Relaxed surfaces of CuPd5Se8 (C2/m)

Miller indices refer to the conventional cell with roughly a = 12.9 Å, b = 3.8 Å, c = 13.0 Å, beta = 120.1°. A slab's termination, or an adsorbate's site, needn't be the most stable one. Unless it was free, the lattice is the bulk crystal's, which may come from another functional.

A (001) slab (1 Cu, 5 Pd and 8 Se atoms), relaxed in r2SCAN with the first 6 atoms held:
14
Lattice="3.8143 0 0 1.9072 6.4666 0 0 0 23.0918" pbc="T T F"
Se 3.814 1.126 9.984
Pd 3.814 5.952 10.143
Se 1.907 4.18 10.427
Se 3.814 5.808 12.711
Pd 1.907 4.013 12.99
Se 3.814 2.345 13.116
Se 1.909 2.409 7.042
Pd 3.816 0.748 7.47
Se 3.815 5.61 7.557
Pd 3.814 3.315 8.788
Cu 3.815 0.055 14.426
Pd 3.814 2.523 15.634
Se 1.907 4.147 15.58
Se 1.907 0.857 16.039

A (101) slab (4 Cu, 20 Pd and 32 Se atoms), relaxed in r2SCAN:
56
Lattice="3.8143 0 0 0 22.5865 0 0 0 26.695" pbc="T T F"
Se 0 5.229 7.101
Se 1.907 16.996 7.39
Pd 1.907 6.798 7.594
Se 0 8.394 7.639
Pd 0 18.556 7.951
Se 1.907 20.112 7.956
Se 1.907 2.378 8.568
Pd 1.907 22.399 8.73
Se 0 14.088 8.854
Pd 0 3.943 9.271
Pd 1.907 15.617 9.507
Cu 0 9.552 9.62
Se 1.907 5.665 9.863
Se 0 17.227 10.171
Se 1.907 11.029 10.326
Se 0 22.42 10.328
Pd 1.907 1.539 10.985
Pd 0 12.801 11.019
Se 0 3.073 11.644
Pd 0 5.627 11.678
Se 0 8.23 11.747
Se 1.907 14.343 11.693
Se 1.907 19.494 11.84
Cu 1.907 16.911 11.933
Pd 1.907 9.745 12.51
Pd 0 20.999 12.487
Se 1.907 0.158 13.098
Se 0 11.385 13.177
Se 1.907 5.569 13.518
Se 0 16.796 13.597
Pd 0 7.209 14.185
Pd 1.907 18.541 14.208
Cu 0 0.043 14.762
Se 1.907 8.724 14.948
Se 0 20.047 14.855
Se 0 2.611 15.002
Pd 1.907 11.327 15.017
Se 1.907 13.881 15.051
Pd 1.907 4.153 15.676
Pd 0 15.415 15.71
Se 0 5.925 16.369
Se 1.907 17.12 16.367
Se 1.907 22.314 16.524
Se 0 11.289 16.832
Cu 1.907 7.402 17.075
Pd 0 1.337 17.188
Pd 1.907 13.011 17.424
Se 1.907 2.866 17.841
Pd 0 17.141 17.965
Se 0 14.576 18.127
Se 0 19.428 18.739
Pd 1.907 20.984 18.744
Se 1.907 8.56 19.056
Pd 0 10.156 19.101
Se 0 22.545 19.305
Se 1.907 11.725 19.594

A (51-2) slab (5 Cu, 25 Pd and 40 Se atoms), relaxed in r2SCAN:
70
Lattice="11.2625 0 0 -1.4581 11.4291 0 0 0 23.628" pbc="T T F"
Se 4.613 3.101 7.113
Se 9.394 3.975 7.198
Se 7.035 6.137 7.353
Se 9.782 8.882 7.43
Se 2.264 0.173 7.52
Pd 4.698 0.663 7.479
Se 7.103 1.045 7.599
Pd 6.984 3.541 7.588
Pd 9.534 6.436 7.559
Se 3.415 9.559 7.634
Se 0.754 6.633 7.696
Pd 5.242 7.882 7.756
Pd 0.926 9.113 7.848
Cu 10.641 3.082 8.88
Se 4.134 6.287 9.279
Se 10.604 0.617 9.416
Se 1.705 3.359 9.501
Pd 4.292 3.771 9.518
Se 6.648 9.15 9.451
Cu -0.142 5.566 9.647
Pd 4.77 10.961 9.591
Pd 9.186 9.482 9.765
Pd 1.8 0.832 9.937
Pd 6.603 6.508 9.906
Se 4.295 1.244 10.063
Se 6.789 3.999 10.077
Se 9.105 6.889 10.298
Se 0.536 9.753 10.333
Se 9.88 3.713 11.252
Se 3.552 9.484 11.334
Se 7.435 0.819 11.487
Se 1.155 6.573 11.46
Pd 9.957 1.206 11.75
Pd 3.643 6.964 11.664
Pd 5.548 2.614 11.814
Cu -0.812 8.329 11.814
Pd 1.139 4.022 11.878
Pd 5.995 9.694 11.964
Se 3.661 4.41 12.141
Se 8.483 10.085 12.168
Se 6.086 7.174 12.294
Se 1.216 1.516 12.376
Se 9.102 6.904 13.295
Se 0.533 9.769 13.33
Se 4.307 1.23 13.551
Se 6.801 3.985 13.565
Pd 9.296 4.397 13.691
Pd 3.035 10.15 13.722
Pd 0.452 7.176 13.863
Pd 4.868 5.697 14.037
Cu 9.78 11.092 13.981
Pd 6.805 1.458 14.11
Se 9.391 1.869 14.127
Se 0.492 4.612 14.212
Se 2.99 7.508 14.177
Se 5.504 10.371 14.349
Cu 0.455 2.147 14.748
Pd 8.712 7.545 15.78
Pd 4.396 8.776 15.872
Se 8.884 10.025 15.932
Pd 4.112 1.688 16.04
Se 3.993 4.184 16.029
Se 6.223 7.099 15.994
Pd 6.398 4.566 16.149
Se 8.832 5.055 16.108
Pd 0.104 10.222 16.069
Se -0.144 7.776 16.198
Se 2.603 10.521 16.275
Se 1.703 1.254 16.43
Se 6.483 2.128 16.515
